Relaxed surfaces of Lu2CrO6 (P21/m)

Miller indices refer to the conventional cell with roughly a = 5.3 Å, b = 5.5 Å, c = 7.7 Å, beta = 99.6°. A slab's termination, or an adsorbate's site, needn't be the most stable one. Unless it was free, the lattice is the bulk crystal's, which may come from another functional.

A (001) slab with H added as an adsorbate (2 Cr, 1 H, 4 Lu and 12 O atoms, net moment 1 μB), relaxed in r2SCAN+U with the first 5 atoms held:
19
Lattice="5.3619 0 0 0 5.5789 0 0 0 25.0172" pbc="T T F"
O 1.034 4.187 6.489
Cr 1.264 4.183 8.032
O 2.868 4.184 8.383
O 0.482 2.877 8.776
O 0.481 5.486 8.782
Lu 4.302 4.184 10.149
Lu 1.257 1.38 10.281
O 2.821 0.005 11.014
O 2.818 2.779 10.966
O 0.076 2.781 11.508
O 0.089 5.56 11.534
Lu 1.647 4.151 12.235
Lu 3.937 1.405 12.337
O 2.405 2.597 13.627
O 2.458 5.574 13.791
O 5.27 1.441 14.297
Cr 1.748 1.309 14.6
H 4.774 1.343 15.122
O 2.144 1.568 16.097

A (001) slab with H added as an adsorbate (2 Cr, 1 H, 4 Lu and 12 O atoms, net moment 1 μB), relaxed in r2SCAN+U with the first 5 atoms held:
19
Lattice="5.3619 0 0 0 5.5789 0 0 0 25.0172" pbc="T T F"
O 1.034 4.187 6.489
Cr 1.264 4.183 8.032
O 2.868 4.184 8.383
O 0.482 2.877 8.776
O 0.481 5.486 8.782
Lu 4.296 4.184 10.154
Lu 1.262 1.386 10.282
O 2.814 0.002 11.023
O 2.819 2.779 10.993
O 0.079 2.786 11.5
O 0.082 5.565 11.513
Lu 1.635 4.165 12.233
Lu 3.952 1.401 12.362
O 2.401 2.658 13.703
O 2.42 0.062 13.756
O 5.343 1.479 14.184
Cr 1.589 1.352 14.478
O 1.962 1.466 16.188
H 2.669 2.092 16.394

A (001) slab with H added as an adsorbate (2 Cr, 1 H, 4 Lu and 12 O atoms, net moment 1 μB), relaxed in r2SCAN+U with the first 5 atoms held:
19
Lattice="5.3619 0 0 0 5.5789 0 0 0 25.0172" pbc="T T F"
O 1.034 4.187 6.489
Cr 1.264 4.183 8.032
O 2.868 4.184 8.383
O 0.482 2.877 8.776
O 0.481 5.486 8.782
Lu 4.294 4.185 10.151
Lu 1.266 1.364 10.285
O 2.817 2.775 10.951
O 2.812 5.572 11.074
O 0.072 2.771 11.487
O 0.094 5.542 11.52
Lu 1.635 4.109 12.217
Lu 3.964 1.408 12.367
O 2.406 2.573 13.622
O 2.486 5.521 13.914
O 5.283 1.354 14.187
Cr 1.513 1.432 14.647
H 2.854 4.981 14.625
O 1.871 1.606 16.162

A (001) slab with H added as an adsorbate (2 Cr, 1 H, 4 Lu and 12 O atoms, net moment 1 μB), relaxed in r2SCAN+U with the first 5 atoms held:
19
Lattice="5.3619 0 0 0 5.5789 0 0 0 25.0172" pbc="T T F"
O 1.034 4.187 6.489
Cr 1.264 4.183 8.032
O 2.868 4.184 8.383
O 0.482 2.877 8.776
O 0.481 5.486 8.782
Lu 4.294 4.184 10.153
Lu 1.258 1.387 10.281
O 2.811 0.002 11.02
O 2.815 2.779 10.991
O 0.077 2.789 11.502
O 0.079 5.567 11.515
Lu 1.634 4.166 12.233
Lu 3.947 1.4 12.357
O 2.406 2.662 13.704
O 2.419 0.071 13.751
O 5.353 1.482 14.175
Cr 1.598 1.361 14.487
O 1.959 1.444 16.202
H 2.749 1.956 16.419

A (001) slab with H added as an adsorbate (2 Cr, 1 H, 4 Lu and 12 O atoms, net moment 1 μB), relaxed in r2SCAN+U with the first 5 atoms held:
19
Lattice="5.3619 0 0 0 5.5789 0 0 0 25.0172" pbc="T T F"
O 1.034 4.187 6.489
Cr 1.264 4.183 8.032
O 2.868 4.184 8.383
O 0.482 2.877 8.776
O 0.481 5.486 8.782
Lu 4.293 4.184 10.15
Lu 1.265 1.425 10.284
O 2.816 0.014 10.949
O 2.811 2.795 11.075
O 0.07 0.02 11.486
O 0.092 2.826 11.517
Lu 1.631 4.259 12.215
Lu 3.962 1.381 12.366
O 2.398 0.227 13.611
O 2.466 2.857 13.917
O 5.273 1.434 14.192
Cr 1.504 1.359 14.645
H 2.824 3.395 14.636
O 1.869 1.173 16.156

A (001) slab (2 Cr, 4 Lu and 12 O atoms), relaxed in r2SCAN+U with the first 5 atoms held:
18
Lattice="5.3619 0 0 0 5.5789 0 0 0 25.0172" pbc="T T F"
O 1.034 4.187 6.489
Cr 1.264 4.183 8.032
O 2.868 4.184 8.383
O 0.482 2.877 8.776
O 0.481 5.486 8.782
Lu 4.292 4.183 10.154
Lu 1.263 1.393 10.282
O 2.815 0.006 11.019
O 2.815 2.784 11.013
O 0.078 2.794 11.501
O 0.078 5.571 11.501
Lu 1.629 4.183 12.235
Lu 3.962 1.396 12.364
O 2.403 0.078 13.747
O 2.408 2.689 13.729
O 0.021 1.393 14.135
Cr 1.624 1.39 14.485
O 1.851 1.4 16.028
